Relaxed structures from a DFT study of Ga on Si's site at the coherent twin boundary on (111) in Si (Fd-3m)

They can include metastable forms, forms that only their symmetry keeps from distorting, and reference structures, such as a clean host or a free molecule. Many lattices were held, and may come from another functional. Learned potentials proposed many of the starting structures, and made any amorphous part.

A periodic cell with the fault and a point defect at one site (1 Ga and 287 Si atoms, charge -1), relaxed in r2SCAN:
288
Lattice="11.54 -6.6626 0 0 13.3252 0 0 0 37.7229" pbc="T T T"
Si 5.764 -3.329 2.337
Si 9.616 -3.333 2.343
Si -0.001 0 2.347
Si 3.844 0 2.343
Si 7.693 0 2.344
Si 1.922 3.329 2.343
Si 5.774 3.334 2.337
Si 9.617 3.332 2.343
Si -0.001 6.656 2.337
Si 3.846 6.662 2.344
Si 7.694 6.663 2.343
Si 1.921 9.995 2.343
Si 7.686 -4.438 3.12
Si 1.922 -1.111 3.136
Si 5.768 -1.109 3.129
Si 9.616 -1.113 3.129
Si 0 2.22 3.135
Si 3.853 2.225 3.12
Si 7.695 2.222 3.129
Si 1.923 5.55 3.129
Si 5.771 5.553 3.129
Si 9.617 5.552 3.136
Si 0 8.875 3.12
Si 3.844 8.884 3.129
Si 7.69 -4.44 5.471
Si 1.917 -1.107 5.492
Si 5.768 -1.11 5.485
Si 9.616 -1.113 5.485
Si 0 2.214 5.492
Si 3.85 2.222 5.471
Si 7.695 2.222 5.485
Si 1.923 5.549 5.485
Si 5.772 5.553 5.485
Si 9.622 5.555 5.492
Si 0 8.879 5.471
Si 3.844 8.885 5.485
Si 9.601 -5.544 6.272
Si 3.843 -2.219 6.271
Si 7.69 -2.222 6.266
Si 1.938 1.119 6.272
Si 5.771 1.113 6.266
Si 9.619 1.108 6.266
Si 0 4.437 6.27
Si 3.85 4.441 6.266
Si 7.697 4.444 6.271
Si 1.921 7.77 6.266
Si 5.769 7.776 6.266
Si 0 11.087 6.272
Si 9.599 -5.542 8.614
Si 3.836 -2.215 8.626
Si 7.686 -2.213 8.622
Si 1.941 1.12 8.613
Si 5.781 1.112 8.622
Si 9.613 1.099 8.622
Si 0 4.429 8.626
Si 3.854 4.45 8.622
Si 7.704 4.447 8.626
Si 1.926 7.762 8.622
Si 5.759 7.775 8.622
Si 0 11.083 8.614
Si 5.763 -3.328 9.401
Si 9.599 -3.334 9.394
Ga 0 0 9.409
Si 3.854 0.017 9.395
Si 7.693 0 9.402
Si 1.941 3.328 9.394
Si 5.777 3.335 9.401
Si 9.628 3.316 9.395
Si 0 6.654 9.401
Si 3.847 6.662 9.402
Si 7.686 6.679 9.395
Si 1.912 9.979 9.394
Si 5.769 -3.33 11.777
Si 9.616 -3.341 11.773
Si 0 0 11.807
Si 3.839 0.005 11.773
Si 7.693 0 11.778
Si 1.924 3.321 11.773
Si 5.772 3.332 11.777
Si 9.625 3.335 11.773
Si 0 6.66 11.777
Si 3.847 6.662 11.778
Si 7.701 6.668 11.773
Si 1.915 9.998 11.773
Si 9.626 -5.558 12.582
Si 3.842 -2.219 12.558
Si 7.697 -2.224 12.562
Si 1.914 1.105 12.582
Si 5.766 1.109 12.562
Si 9.618 1.114 12.562
Si 0 4.437 12.558
Si 3.843 4.438 12.562
Si 7.697 4.444 12.558
Si 1.922 7.777 12.562
Si 5.774 7.772 12.562
Si 0 11.114 12.582
Si 9.607 -5.546 14.927
Si 3.845 -2.219 14.913
Si 7.692 -2.221 14.917
Si 1.933 1.116 14.927
Si 5.771 1.112 14.917
Si 9.618 1.11 14.917
Si 0 4.439 14.913
Si 3.849 4.441 14.917
Si 7.696 4.443 14.913
Si 1.923 7.772 14.917
Si 5.77 7.775 14.917
Si 0 11.093 14.927
Si 7.689 -4.439 15.713
Si 1.922 -1.11 15.704
Si 5.769 -1.11 15.7
Si 9.617 -1.112 15.7
Si 0 2.219 15.703
Si 3.852 2.224 15.713
Si 7.695 2.222 15.7
Si 1.923 5.551 15.7
Si 5.772 5.553 15.7
Si 9.618 5.553 15.704
Si 0 8.878 15.713
Si 3.846 8.885 15.7
Si 7.689 -4.439 18.065
Si 1.925 -1.11 18.058
Si 5.77 -1.11 18.057
Si 9.617 -1.111 18.057
Si 0.001 2.222 18.058
Si 3.852 2.224 18.065
Si 7.695 2.222 18.057
Si 1.924 5.552 18.057
Si 5.771 5.553 18.057
Si 9.616 5.552 18.058
Si 0.001 8.879 18.065
Si 3.846 8.885 18.057
Si 5.767 -3.329 18.848
Si 9.617 -3.331 18.845
Si 0 0 18.843
Si 3.847 0.001 18.845
Si 7.694 0 18.842
Si 1.924 3.332 18.845
Si 5.774 3.334 18.848
Si 9.617 3.331 18.845
Si 0 6.659 18.848
Si 3.847 6.663 18.842
Si 7.693 6.663 18.845
Si 1.923 9.994 18.845
Si 5.768 -3.329 21.202
Si 9.617 -3.33 21.2
Si 0 0.001 21.198
Si 3.847 0.001 21.2
Si 7.694 0.001 21.198
Si 1.924 3.332 21.2
Si 5.773 3.333 21.202
Si 9.617 3.332 21.2
Si 0 6.661 21.202
Si 3.847 6.663 21.198
Si 7.693 6.663 21.2
Si 1.924 9.994 21.2
Si 9.617 -5.552 21.985
Si 3.846 -2.22 21.988
Si 7.693 -2.22 21.985
Si 1.924 1.111 21.985
Si 5.771 1.111 21.985
Si 9.617 1.11 21.985
Si 0 4.441 21.988
Si 3.847 4.443 21.985
Si 7.695 4.443 21.988
Si 1.924 7.773 21.985
Si 5.77 7.774 21.985
Si 0 11.105 21.985
Si 9.617 -5.551 24.34
Si 3.846 -2.22 24.342
Si 7.693 -2.22 24.34
Si 1.923 1.111 24.34
Si 5.77 1.111 24.34
Si 9.617 1.111 24.34
Si 0 4.442 24.342
Si 3.847 4.443 24.34
Si 7.694 4.443 24.342
Si 1.924 7.773 24.34
Si 5.77 7.774 24.34
Si 0 11.105 24.34
Si 7.693 -4.441 25.125
Si 1.923 -1.11 25.126
Si 5.77 -1.11 25.126
Si 9.617 -1.11 25.126
Si 0 2.221 25.126
Si 3.847 2.222 25.125
Si 7.693 2.221 25.126
Si 1.923 5.553 25.126
Si 5.77 5.553 25.126
Si 9.617 5.553 25.126
Si 0 8.884 25.125
Si 3.847 8.884 25.126
Si 7.693 -4.441 27.479
Si 1.923 -1.11 27.479
Si 5.77 -1.11 27.479
Si 9.617 -1.11 27.479
Si 0 2.221 27.479
Si 3.847 2.222 27.479
Si 7.693 2.222 27.479
Si 1.923 5.553 27.479
Si 5.77 5.553 27.479
Si 9.617 5.553 27.479
Si 0 8.884 27.478
Si 3.847 8.884 27.479
Si 5.77 -3.331 28.268
Si 9.616 -3.331 28.268
Si 0 0.001 28.268
Si 3.846 0.001 28.268
Si 7.693 0.001 28.268
Si 1.923 3.332 28.268
Si 5.77 3.332 28.268
Si 9.617 3.332 28.268
Si 0 6.663 28.268
Si 3.846 6.663 28.268
Si 7.693 6.663 28.268
Si 1.923 9.994 28.268
Si 5.769 -3.331 30.642
Si 9.616 -3.331 30.642
Si -0.001 0 30.641
Si 3.846 0.001 30.642
Si 7.693 0 30.641
Si 1.923 3.332 30.642
Si 5.769 3.332 30.642
Si 9.616 3.332 30.642
Si -0.001 6.663 30.642
Si 3.846 6.663 30.641
Si 7.693 6.663 30.642
Si 1.923 9.994 30.642
Si 7.693 -4.441 31.431
Si 1.923 -1.11 31.43
Si 5.77 -1.11 31.431
Si 9.616 -1.11 31.431
Si 0 2.221 31.43
Si 3.846 2.221 31.431
Si 7.693 2.221 31.431
Si 1.923 5.553 31.431
Si 5.769 5.553 31.431
Si 9.617 5.553 31.43
Si 0 8.884 31.431
Si 3.846 8.884 31.431
Si 7.693 -4.442 33.785
Si 1.922 -1.11 33.783
Si 5.769 -1.11 33.784
Si 9.616 -1.11 33.784
Si -0.001 2.22 33.783
Si 3.846 2.221 33.785
Si 7.693 2.221 33.784
Si 1.923 5.552 33.784
Si 5.769 5.552 33.784
Si 9.616 5.553 33.783
Si -0.001 8.884 33.785
Si 3.846 8.883 33.784
Si 9.616 -5.552 34.57
Si 3.845 -2.22 34.567
Si 7.693 -2.221 34.57
Si 1.923 1.11 34.57
Si 5.769 1.11 34.57
Si 9.616 1.111 34.57
Si -0.001 4.441 34.567
Si 3.846 4.442 34.57
Si 7.694 4.442 34.567
Si 1.923 7.773 34.57
Si 5.769 7.773 34.57
Si -0.001 11.105 34.57
Si 9.616 -5.553 36.925
Si 3.844 -2.22 36.921
Si 7.692 -2.221 36.925
Si 1.922 1.11 36.925
Si 5.769 1.11 36.925
Si 9.616 1.11 36.925
Si -0.001 4.439 36.921
Si 3.846 4.442 36.925
Si 7.694 4.443 36.921
Si 1.922 7.773 36.925
Si 5.769 7.773 36.925
Si -0.001 11.105 36.925
Si 5.766 -3.33 37.707
Si 9.616 -3.332 37.711
Si -0.001 0 37.713
Si 3.846 0 37.711
Si 7.693 0 37.711
Si 1.922 3.331 37.711
Si 5.772 3.333 37.707
Si 9.616 3.331 37.711
Si -0.001 6.659 37.707
Si 3.846 6.662 37.711
Si 7.693 6.662 37.711
Si 1.923 9.994 37.711

A periodic cell with the fault and a point defect at one site (1 Ga and 287 Si atoms, charge -1), relaxed in r2SCAN:
288
Lattice="11.54 -6.6626 0 0 13.3252 0 0 0 37.7229" pbc="T T T"
Si 5.77 -3.33 2.345
Si 9.612 -3.328 2.332
Si 0.001 0.002 2.344
Si 3.846 0.001 2.345
Si 7.694 0.001 2.345
Si 1.923 3.332 2.344
Si 5.774 3.334 2.332
Si 9.616 3.333 2.345
Si 0 6.665 2.345
Si 3.846 6.664 2.345
Si 7.693 6.663 2.345
Si 1.924 9.99 2.333
Si 7.695 -4.44 3.129
Si 11.53 -4.435 3.121
Si 5.77 -1.109 3.132
Si 9.617 -1.111 3.129
Si 3.856 2.228 3.121
Si 7.692 2.222 3.129
Si 1.923 5.553 3.132
Si 5.769 5.552 3.129
Si 9.617 5.554 3.132
Si 0.001 8.886 3.129
Si 3.846 8.885 3.129
Si 1.924 12.205 3.121
Si 7.697 -4.444 5.487
Si 1.923 -1.1 5.469
Si 5.768 -1.109 5.489
Si 9.621 -1.113 5.486
Si 0.007 2.217 5.469
Si 3.838 2.217 5.469
Si 7.687 2.219 5.486
Si 5.764 5.549 5.486
Si 1.922 5.552 5.489
Si 9.617 5.554 5.489
Si -0.001 8.891 5.487
Si 3.845 8.89 5.487
Si 1.923 1.112 6.241
Si 9.624 -5.549 6.273
Si 3.841 -2.214 6.274
Si 7.694 -2.221 6.269
Si 5.762 1.113 6.273
Si 9.616 1.111 6.264
Si 0.002 4.435 6.274
Si 3.843 4.435 6.273
Si 7.691 4.442 6.269
Si 1.922 7.776 6.269
Si 5.769 7.773 6.264
Si 0.005 11.112 6.274
Si 3.861 -2.219 8.632
Si 7.698 -2.225 8.625
Ga 1.921 1.111 8.617
Si 5.775 1.095 8.632
Si 9.615 1.11 8.619
Si 7.685 4.438 8.625
Si 11.522 4.444 8.632
Si 0.008 4.455 8.632
Si 3.835 4.455 8.632
Si 1.922 7.78 8.625
Si 5.768 7.773 8.619
Si 9.608 7.758 8.632
Si 9.625 -3.336 9.401
Si 3.864 -0.011 9.413
Si 7.704 -0.001 9.4
Si 11.533 0.011 9.4
Si 5.759 3.326 9.401
Si 9.608 3.322 9.4
Si 1.922 3.354 9.413
Si 3.85 6.673 9.4
Si 7.68 6.662 9.4
Si 11.519 6.652 9.413
Si 1.922 10.005 9.401
Si 5.775 9.984 9.4
Si 9.618 -3.333 11.778
Si 3.856 -0.007 11.776
Si 7.692 0 11.776
Si 11.538 0 11.777
Si 1.922 3.343 11.776
Si 5.766 3.329 11.778
Si 9.615 3.33 11.776
Si 3.846 6.663 11.777
Si 7.691 6.663 11.777
Si 11.528 6.656 11.776
Si 1.921 9.997 11.778
Si 5.768 9.993 11.777
Si 1.922 1.11 12.548
Si 3.846 -2.22 12.571
Si 7.693 -2.223 12.563
Si 5.768 1.107 12.57
Si 9.615 1.11 12.565
Si 0 4.442 12.57
Si 3.844 4.442 12.57
Si 7.69 4.44 12.563
Si 11.536 4.442 12.57
Si 1.922 7.775 12.563
Si 5.768 7.772 12.566
Si 9.615 7.771 12.57
Si 7.692 -2.222 14.918
Si 11.536 -2.22 14.921
Si 1.922 1.109 14.903
Si 5.771 1.111 14.921
Si 9.615 1.11 14.919
Si 3.849 4.442 14.921
Si 7.692 4.441 14.918
Si 11.539 4.437 14.921
Si 1.922 7.772 14.918
Si 5.769 7.772 14.92
Si 9.612 7.774 14.921
Si 3.845 11.1 14.921
Si 7.691 -4.441 15.707
Si 1.922 -1.109 15.7
Si 5.768 -1.111 15.703
Si 9.614 -1.111 15.706
Si 0.001 2.219 15.699
Si 3.843 2.219 15.7
Si 7.693 2.221 15.706
Si 11.539 2.218 15.706
Si 1.922 5.551 15.703
Si 5.77 5.552 15.706
Si 9.615 5.551 15.703
Si 3.845 8.881 15.707
Si 1.922 -1.111 18.055
Si 5.769 -1.112 18.058
Si 9.615 -1.111 18.061
Si 0 2.219 18.055
Si 3.845 2.219 18.055
Si 7.694 2.22 18.06
Si 1.922 5.551 18.058
Si 5.77 5.552 18.061
Si 9.615 5.551 18.058
Si -0.001 8.881 18.061
Si 3.846 8.881 18.061
Si 7.691 8.883 18.061
Si 9.616 -3.333 18.844
Si 3.845 -0.001 18.843
Si 7.692 -0.001 18.846
Si 1.922 3.33 18.843
Si 5.768 3.33 18.843
Si 9.616 3.33 18.846
Si -0.001 6.661 18.846
Si 3.846 6.66 18.846
Si 7.693 6.662 18.846
Si 1.922 9.993 18.844
Si 5.768 9.993 18.846
Si -0.001 13.324 18.843
Si 5.769 -3.332 21.201
Si 9.617 -3.333 21.199
Si 0 -0.001 21.198
Si 3.846 -0.001 21.198
Si 7.693 -0.001 21.2
Si 1.923 3.33 21.198
Si 5.769 3.33 21.199
Si 9.617 3.331 21.2
Si 0 6.661 21.201
Si 3.846 6.661 21.201
Si 7.693 6.662 21.2
Si 1.923 9.993 21.199
Si 9.617 -5.553 21.986
Si 3.846 -2.222 21.986
Si 7.693 -2.222 21.985
Si 1.923 1.109 21.985
Si 5.769 1.109 21.985
Si 9.616 1.109 21.986
Si 0 4.44 21.986
Si 3.846 4.44 21.985
Si 7.692 4.44 21.985
Si 1.923 7.772 21.985
Si 5.769 7.772 21.986
Si 0 11.104 21.986
Si 9.617 -5.553 24.34
Si 3.847 -2.221 24.341
Si 7.694 -2.221 24.34
Si 1.924 1.11 24.34
Si 5.77 1.11 24.34
Si 9.617 1.11 24.34
Si 0.001 4.441 24.34
Si 3.847 4.441 24.34
Si 7.694 4.441 24.34
Si 1.924 7.773 24.34
Si 5.77 7.773 24.341
Si 0.001 11.104 24.34
Si 7.694 -4.442 25.126
Si 1.924 -1.111 25.126
Si 5.77 -1.111 25.126
Si 9.617 -1.111 25.125
Si 0 2.22 25.126
Si 3.847 2.22 25.126
Si 7.693 2.22 25.125
Si 1.924 5.552 25.126
Si 5.77 5.551 25.126
Si 9.617 5.551 25.126
Si 0 8.883 25.126
Si 3.847 8.883 25.126
Si 7.695 -4.441 27.478
Si 1.925 -1.11 27.479
Si 5.771 -1.11 27.478
Si 9.618 -1.11 27.478
Si 0.002 2.221 27.479
Si 3.848 2.221 27.478
Si 7.695 2.221 27.478
Si 1.925 5.552 27.478
Si 5.771 5.552 27.478
Si 9.618 5.552 27.478
Si 0.002 8.884 27.478
Si 3.848 8.884 27.479
Si 5.771 -3.331 28.267
Si 9.618 -3.331 28.268
Si 0.001 0 28.268
Si 3.848 0 28.268
Si 7.695 0 28.267
Si 1.925 3.331 28.267
Si 5.771 3.331 28.268
Si 9.618 3.331 28.267
Si 0.001 6.663 28.267
Si 3.848 6.663 28.267
Si 7.694 6.663 28.267
Si 1.925 9.994 28.268
Si 5.772 -3.331 30.641
Si 9.619 -3.331 30.642
Si 0.002 0.001 30.641
Si 3.848 0.001 30.641
Si 7.695 0.001 30.641
Si 1.925 3.332 30.641
Si 5.772 3.332 30.642
Si 9.619 3.332 30.641
Si 0.002 6.663 30.641
Si 3.849 6.663 30.641
Si 7.695 6.663 30.641
Si 1.925 9.995 30.642
Si 7.695 -4.441 31.43
Si 1.925 -1.109 31.431
Si 5.772 -1.109 31.429
Si 9.619 -1.109 31.43
Si 0.002 2.222 31.431
Si 3.849 2.222 31.431
Si 7.696 2.222 31.43
Si 1.925 5.552 31.429
Si 5.772 5.553 31.431
Si 9.619 5.553 31.429
Si 0.002 8.884 31.431
Si 3.849 8.884 31.431
Si 7.695 -4.441 33.784
Si 1.925 -1.109 33.785
Si 5.771 -1.109 33.781
Si 9.618 -1.109 33.784
Si 0.002 2.222 33.785
Si 3.848 2.222 33.784
Si 7.695 2.222 33.784
Si 1.925 5.553 33.781
Si 5.771 5.553 33.784
Si 9.619 5.554 33.781
Si 0.002 8.885 33.784
Si 3.848 8.885 33.784
Si 9.618 -5.552 34.569
Si 3.849 -2.219 34.569
Si 7.693 -2.219 34.566
Si 1.925 1.112 34.571
Si 5.772 1.111 34.569
Si 9.618 1.112 34.57
Si 0.002 4.443 34.569
Si 3.848 4.443 34.569
Si 7.697 4.444 34.566
Si 1.925 7.772 34.567
Si 5.772 7.774 34.57
Si 0.001 11.106 34.569
Si 9.617 -5.552 36.924
Si 3.848 -2.22 36.924
Si 7.692 -2.219 36.92
Si 1.924 1.112 36.927
Si 5.771 1.111 36.924
Si 9.618 1.112 36.925
Si 0.001 4.444 36.924
Si 3.847 4.444 36.924
Si 7.696 4.444 36.92
Si 1.924 7.772 36.921
Si 5.771 7.774 36.926
Si 0 11.106 36.924
Si 5.771 -3.33 37.712
Si 9.614 -3.328 37.703
Si 0 0.001 37.712
Si 3.848 0.001 37.712
Si 7.694 0.001 37.711
Si 1.924 3.334 37.712
Si 5.774 3.334 37.703
Si 9.618 3.333 37.711
Si 0.001 6.664 37.711
Si 3.847 6.664 37.712
Si 7.695 6.663 37.712
Si 1.924 9.991 37.704

A periodic cell with the fault and a point defect at one site (1 Ga and 287 Si atoms, charge -1), relaxed in r2SCAN:
288
Lattice="11.54 -6.6626 0 0 13.3252 0 0 0 37.7229" pbc="T T T"
Si 5.767 -3.33 2.345
Si 9.612 -3.329 2.329
Si 7.69 0.001 2.345
Si 5.773 3.334 2.329
Si 9.618 3.332 2.345
Si -0.001 6.66 2.345
Si 3.846 6.66 2.345
Si 7.695 6.664 2.345
Si 1.923 9.989 2.329
Si 0.005 0.003 2.351
Si 3.84 0.004 2.351
Si 1.923 3.325 2.351
Si 7.692 -4.439 3.127
Si 11.523 -4.432 3.13
Si 5.766 -1.108 3.13
Si 9.613 -1.111 3.127
Si 3.862 2.23 3.13
Si 7.694 2.224 3.127
Si 1.923 5.548 3.13
Si 5.773 5.551 3.127
Si 9.62 5.554 3.13
Si 0.002 8.881 3.127
Si 3.844 8.881 3.127
Si 1.923 12.196 3.13
Si 11.521 -4.431 5.473
Si 5.761 -1.106 5.487
Si 9.61 -1.103 5.486
Si 3.865 2.231 5.473
Si 7.702 2.223 5.485
Si 11.536 2.212 5.486
Si 1.923 5.542 5.488
Si 5.776 5.56 5.486
Si 9.625 5.557 5.487
Si 3.849 8.874 5.486
Si 7.683 8.885 5.485
Si 1.923 12.193 5.473
Si 9.61 -5.537 6.254
Si 7.687 -2.218 6.261
Si 11.524 -2.224 6.253
Ga 1.923 1.11 6.255
Si 5.776 1.125 6.253
Si 9.616 1.111 6.26
Si 3.862 4.439 6.253
Si 7.699 4.445 6.261
Si 1.923 7.766 6.261
Si 5.77 7.773 6.26
Si 0.01 11.092 6.253
Si 3.836 11.092 6.254
Si 9.624 -5.554 8.612
Si 3.843 -2.213 8.612
Si 7.692 -2.221 8.617
Si 1.923 1.11 8.633
Si 5.761 1.109 8.612
Si 9.616 1.11 8.616
Si 0.005 4.435 8.612
Si 3.841 4.435 8.612
Si 7.694 4.442 8.617
Si 1.923 7.772 8.617
Si 5.77 7.772 8.616
Si 0.002 11.112 8.612
Si 9.618 -3.332 9.401
Si 0.009 0.005 9.417
Si 3.837 0.005 9.417
Si 7.688 0.003 9.4
Si 1.923 3.32 9.417
Si 5.768 3.33 9.401
Si 9.622 3.333 9.4
Si -0.001 6.656 9.4
Si 3.847 6.657 9.4
Si 7.698 6.666 9.4
Si 1.923 9.995 9.401
Si 5.764 9.996 9.4
Si 5.77 -3.332 11.776
Si 9.618 -3.332 11.777
Si 3.854 -0.005 11.786
Si 7.693 0 11.776
Si 1.923 3.339 11.786
Si 5.769 3.33 11.777
Si 9.617 3.331 11.776
Si 0 6.662 11.776
Si 3.847 6.662 11.776
Si 7.694 6.663 11.776
Si 11.533 6.658 11.786
Si 1.924 9.995 11.777
Si 9.615 -5.552 12.571
Si 7.694 -2.222 12.564
Si 11.538 -2.22 12.571
Si 1.923 1.11 12.563
Si 5.772 1.11 12.571
Si 9.616 1.11 12.564
Si 3.848 4.443 12.571
Si 7.693 4.441 12.564
Si 1.923 7.773 12.564
Si 5.77 7.772 12.564
Si -0.001 11.102 12.571
Si 3.847 11.102 12.571
Si 9.615 -5.551 14.922
Si 7.693 -2.221 14.918
Si 11.538 -2.22 14.922
Si 1.924 1.11 14.916
Si 5.773 1.112 14.922
Si 9.617 1.11 14.919
Si 3.85 4.442 14.923
Si 7.694 4.442 14.919
Si 1.924 7.772 14.919
Si 5.77 7.773 14.919
Si 0.001 11.101 14.922
Si 3.847 11.101 14.923
Si 7.692 -4.441 15.706
Si 1.924 -1.11 15.705
Si 5.77 -1.111 15.705
Si 9.615 -1.11 15.706
Si 0.001 2.22 15.705
Si 3.846 2.22 15.705
Si 7.695 2.221 15.706
Si 1.923 5.551 15.705
Si 5.772 5.552 15.706
Si 9.617 5.552 15.705
Si 0 8.881 15.707
Si 3.847 8.881 15.706
Si 7.693 -4.442 18.061
Si 1.924 -1.111 18.06
Si 5.771 -1.111 18.06
Si 9.616 -1.11 18.061
Si 0.001 2.22 18.06
Si 3.847 2.22 18.06
Si 7.695 2.221 18.061
Si 1.924 5.552 18.06
Si 5.772 5.552 18.061
Si 9.617 5.552 18.06
Si 0.001 8.882 18.061
Si 3.847 8.882 18.061
Si 5.77 -3.332 18.847
Si 9.617 -3.332 18.846
Si 0 -0.001 18.846
Si 3.847 -0.001 18.846
Si 7.693 0 18.847
Si 1.924 3.331 18.846
Si 5.771 3.331 18.846
Si 9.618 3.331 18.847
Si 0 6.661 18.847
Si 3.847 6.661 18.847
Si 7.694 6.663 18.847
Si 1.924 9.993 18.846
Si 5.77 -3.332 21.201
Si 9.617 -3.332 21.201
Si 0.001 -0.001 21.201
Si 3.847 -0.001 21.201
Si 7.694 0 21.201
Si 1.924 3.331 21.201
Si 5.771 3.331 21.201
Si 9.618 3.331 21.202
Si 0.001 6.662 21.202
Si 3.847 6.662 21.201
Si 7.694 6.662 21.201
Si 1.924 9.993 21.201
Si 9.617 -5.553 21.987
Si 3.847 -2.221 21.987
Si 7.694 -2.221 21.987
Si 1.924 1.11 21.987
Si 5.77 1.11 21.987
Si 9.617 1.11 21.987
Si 0 4.441 21.987
Si 3.847 4.441 21.987
Si 7.694 4.441 21.987
Si 1.924 7.772 21.987
Si 5.77 7.772 21.987
Si 0.001 11.104 21.987
Si 9.617 -5.553 24.342
Si 3.847 -2.221 24.342
Si 7.694 -2.221 24.342
Si 1.924 1.11 24.342
Si 5.77 1.11 24.342
Si 9.617 1.11 24.342
Si 0 4.441 24.342
Si 3.847 4.441 24.342
Si 7.694 4.441 24.342
Si 1.924 7.773 24.342
Si 5.77 7.773 24.342
Si 0.001 11.104 24.342
Si 7.694 -4.442 25.127
Si 1.924 -1.111 25.127
Si 5.77 -1.111 25.127
Si 9.617 -1.111 25.127
Si 0 2.22 25.127
Si 3.847 2.22 25.127
Si 7.693 2.22 25.127
Si 1.924 5.552 25.127
Si 5.77 5.552 25.127
Si 9.617 5.552 25.127
Si 0 8.883 25.127
Si 3.847 8.883 25.127
Si 7.694 -4.442 27.48
Si 1.924 -1.111 27.479
Si 5.77 -1.11 27.48
Si 9.617 -1.111 27.48
Si 0 2.221 27.48
Si 3.847 2.221 27.48
Si 7.694 2.221 27.48
Si 1.924 5.552 27.48
Si 5.77 5.552 27.48
Si 9.617 5.552 27.48
Si 0 8.883 27.48
Si 3.847 8.883 27.48
Si 5.77 -3.332 28.268
Si 9.617 -3.331 28.269
Si 0.001 0 28.268
Si 3.846 0 28.268
Si 7.694 0 28.268
Si 1.923 3.331 28.268
Si 5.77 3.331 28.269
Si 9.617 3.331 28.268
Si 0 6.662 28.268
Si 3.847 6.662 28.268
Si 7.693 6.662 28.268
Si 1.923 9.994 28.269
Si 5.77 -3.331 30.642
Si 9.617 -3.331 30.643
Si 0.001 0 30.642
Si 3.846 0 30.642
Si 7.693 0 30.642
Si 1.923 3.33 30.642
Si 5.77 3.331 30.643
Si 9.617 3.331 30.642
Si 0 6.663 30.642
Si 3.847 6.663 30.642
Si 7.693 6.663 30.642
Si 1.923 9.994 30.643
Si 7.693 -4.442 31.431
Si 1.923 -1.11 31.432
Si 5.769 -1.11 31.429
Si 9.617 -1.11 31.432
Si 0 2.221 31.432
Si 3.847 2.221 31.432
Si 7.694 2.221 31.432
Si 1.923 5.551 31.429
Si 5.77 5.553 31.431
Si 9.618 5.553 31.429
Si 0 8.883 31.432
Si 3.847 8.884 31.431
Si 7.693 -4.441 33.785
Si 1.923 -1.11 33.786
Si 5.767 -1.109 33.781
Si 9.616 -1.11 33.785
Si 0 2.221 33.786
Si 3.846 2.221 33.786
Si 7.693 2.221 33.785
Si 1.923 5.55 33.781
Si 5.77 5.552 33.785
Si 9.618 5.553 33.781
Si 0 8.883 33.785
Si 3.846 8.883 33.785
Si 9.616 -5.552 34.57
Si 3.846 -2.221 34.57
Si 7.69 -2.219 34.566
Si 1.923 1.11 34.573
Si 5.77 1.11 34.57
Si 9.616 1.111 34.571
Si 0 4.442 34.57
Si 3.846 4.442 34.57
Si 7.696 4.444 34.566
Si 1.923 7.769 34.566
Si 5.77 7.773 34.571
Si 0 11.104 34.57
Si 9.618 -5.551 36.925
Si 3.844 -2.22 36.925
Si 7.687 -2.218 36.919
Si 1.923 1.111 36.929
Si 5.768 1.111 36.926
Si 9.616 1.11 36.926
Si -0.001 4.44 36.925
Si 3.846 4.44 36.925
Si 7.698 4.445 36.919
Si 1.923 7.767 36.919
Si 5.769 7.773 36.926
Si 0.001 11.105 36.926
Si 5.767 -3.33 37.711
Si 9.608 -3.327 37.701
Si 0 0 37.717
Si 3.846 0 37.718
Si 7.691 0.002 37.711
Si 1.923 3.331 37.717
Si 5.777 3.336 37.701
Si 9.618 3.332 37.711
Si -0.001 6.661 37.711
Si 3.847 6.661 37.711
Si 7.694 6.664 37.711
Si 1.923 9.985 37.701
